Relaxed crystal structures

FeBe8Ge3Si4P16 (I-4), relaxed in r2SCAN:
{"group": "I-4", "cell": {"a": 7.255, "c": 20.715}, "sites": [["Fe", "2a", 0, 0, 0], ["Be", "4e", 0, 0, 0.2491], ["Be", "4f", 0, 0.5, 0.0013], ["Be", "8g", 0.249, 0.2495, 0.6254], ["Ge", "2b", 0, 0, 0.5], ["Ge", "2c", 0, 0.5, 0.25], ["Ge", "2d", 0, 0.5, 0.75], ["Si", "8g", 0.2486, 0.7488, 0.6249], ["P", "8g", 0.0064, 0.2374, 0.186], ["P", "8g", 0.0068, 0.2357, 0.6871], ["P", "8g", 0.0066, 0.7377, 0.436], ["P", "8g", 0.0066, 0.7395, 0.9359]]}

FeBe8Ge3Si4P16 (I-4), relaxed in HSEsol:
{"group": "I-4", "cell": {"a": 7.209, "c": 20.546}, "sites": [["Fe", "2a", 0, 0, 0], ["Be", "4e", 0, 0, 0.2487], ["Be", "4f", 0, 0.5, 0.0013], ["Be", "8g", 0.2485, 0.2492, 0.6255], ["Ge", "2b", 0, 0, 0.5], ["Ge", "2c", 0, 0.5, 0.25], ["Ge", "2d", 0, 0.5, 0.75], ["Si", "8g", 0.248, 0.7491, 0.625], ["P", "8g", 0.007, 0.2375, 0.1859], ["P", "8g", 0.0073, 0.7377, 0.4361], ["P", "8g", 0.0075, 0.235, 0.6875], ["P", "8g", 0.0076, 0.7369, 0.9354]]}

NiBe8Ge3Si4P16 (I-4), relaxed in r2SCAN:
{"group": "I-4", "cell": {"a": 7.275, "c": 20.384}, "sites": [["Ni", "2a", 0, 0, 0], ["Be", "4e", 0, 0, 0.2509], ["Be", "4f", 0, 0.5, 0.0015], ["Be", "8g", 0.2476, 0.2476, 0.1236], ["Ge", "2b", 0, 0, 0.5], ["Ge", "2c", 0, 0.5, 0.25], ["Ge", "2d", 0, 0.5, 0.75], ["Si", "8g", 0.2456, 0.2503, 0.8771], ["P", "8g", 0.0053, 0.2356, 0.186], ["P", "8g", 0.0074, 0.2391, 0.6851], ["P", "8g", 0.007, 0.7376, 0.436], ["P", "8g", 0.0072, 0.7438, 0.9412]]}

CrBe8Ge3Si4P16 (I-4), relaxed in r2SCAN:
{"group": "I-4", "cell": {"a": 7.279, "c": 20.618}, "sites": [["Cr", "2a", 0, 0, 0], ["Be", "4e", 0, 0, 0.2497], ["Be", "4f", 0, 0.5, 0.0007], ["Be", "8g", 0.2494, 0.2503, 0.125], ["Ge", "2b", 0, 0, 0.5], ["Ge", "2c", 0, 0.5, 0.25], ["Ge", "2d", 0, 0.5, 0.75], ["Si", "8g", 0.2491, 0.7498, 0.6249], ["P", "8g", 0.005, 0.74, 0.9367], ["P", "8g", 0.0059, 0.2374, 0.1862], ["P", "8g", 0.0073, 0.2369, 0.6865], ["P", "8g", 0.0068, 0.7375, 0.4361]]}

MoBe8Ge4Si3P16 (I-4), relaxed in r2SCAN:
{"group": "I-4", "cell": {"a": 7.31, "c": 20.732}, "sites": [["Mo", "2a", 0, 0, 0], ["Be", "4e", 0, 0, 0.2477], ["Be", "4f", 0, 0.5, 0.0007], ["Be", "8g", 0.2465, 0.248, 0.3738], ["Ge", "8g", 0.246, 0.2482, 0.6261], ["Si", "2b", 0, 0, 0.5], ["Si", "2c", 0, 0.5, 0.25], ["Si", "2d", 0, 0.5, 0.75], ["P", "8g", 0.0123, 0.2553, 0.4387], ["P", "8g", 0.0119, 0.7546, 0.1881], ["P", "8g", 0.013, 0.2654, 0.9357], ["P", "8g", 0.0141, 0.7593, 0.6907]]}

WBe8Ge4Si3P16 (I-4), relaxed in r2SCAN:
{"group": "I-4", "cell": {"a": 7.311, "c": 20.74}, "sites": [["W", "2a", 0, 0, 0], ["Be", "4e", 0, 0, 0.2477], ["Be", "4f", 0, 0.5, 0.0007], ["Be", "8g", 0.2463, 0.2479, 0.3738], ["Ge", "8g", 0.2459, 0.248, 0.6262], ["Si", "2b", 0, 0, 0.5], ["Si", "2c", 0, 0.5, 0.25], ["Si", "2d", 0, 0.5, 0.75], ["P", "8g", 0.0123, 0.2553, 0.4387], ["P", "8g", 0.012, 0.7546, 0.1881], ["P", "8g", 0.0129, 0.2644, 0.936], ["P", "8g", 0.0142, 0.7592, 0.6907]]}

CuBe8Ge4Si3P16 (I-4), relaxed in r2SCAN:
{"group": "I-4", "cell": {"a": 7.259, "c": 20.668}, "sites": [["Cu", "2a", 0, 0, 0], ["Be", "4e", 0, 0, 0.2485], ["Be", "4f", 0, 0.5, 0.0014], ["Be", "8g", 0.2486, 0.2495, 0.6251], ["Ge", "8g", 0.2461, 0.2531, 0.8757], ["Si", "2b", 0, 0, 0.5], ["Si", "2c", 0, 0.5, 0.25], ["Si", "2d", 0, 0.5, 0.75], ["P", "8g", 0.012, 0.2438, 0.188], ["P", "8g", 0.012, 0.7443, 0.4385], ["P", "8g", 0.0136, 0.2413, 0.6899], ["P", "8g", 0.0154, 0.7404, 0.9382]]}

RuBe8Ge3Si4P16 (I-4), relaxed in r2SCAN:
{"group": "I-4", "cell": {"a": 7.271, "c": 20.583}, "sites": [["Ru", "2a", 0, 0, 0], ["Be", "4e", 0, 0, 0.2502], ["Be", "4f", 0, 0.5, 0.0009], ["Be", "8g", 0.2481, 0.2501, 0.1247], ["Ge", "2b", 0, 0, 0.5], ["Ge", "2c", 0, 0.5, 0.25], ["Ge", "2d", 0, 0.5, 0.75], ["Si", "8g", 0.2491, 0.2507, 0.8752], ["P", "8g", 0.006, 0.2368, 0.1863], ["P", "8g", 0.0062, 0.7429, 0.9379], ["P", "8g", 0.0065, 0.7372, 0.4361], ["P", "8g", 0.0081, 0.2379, 0.686]]}
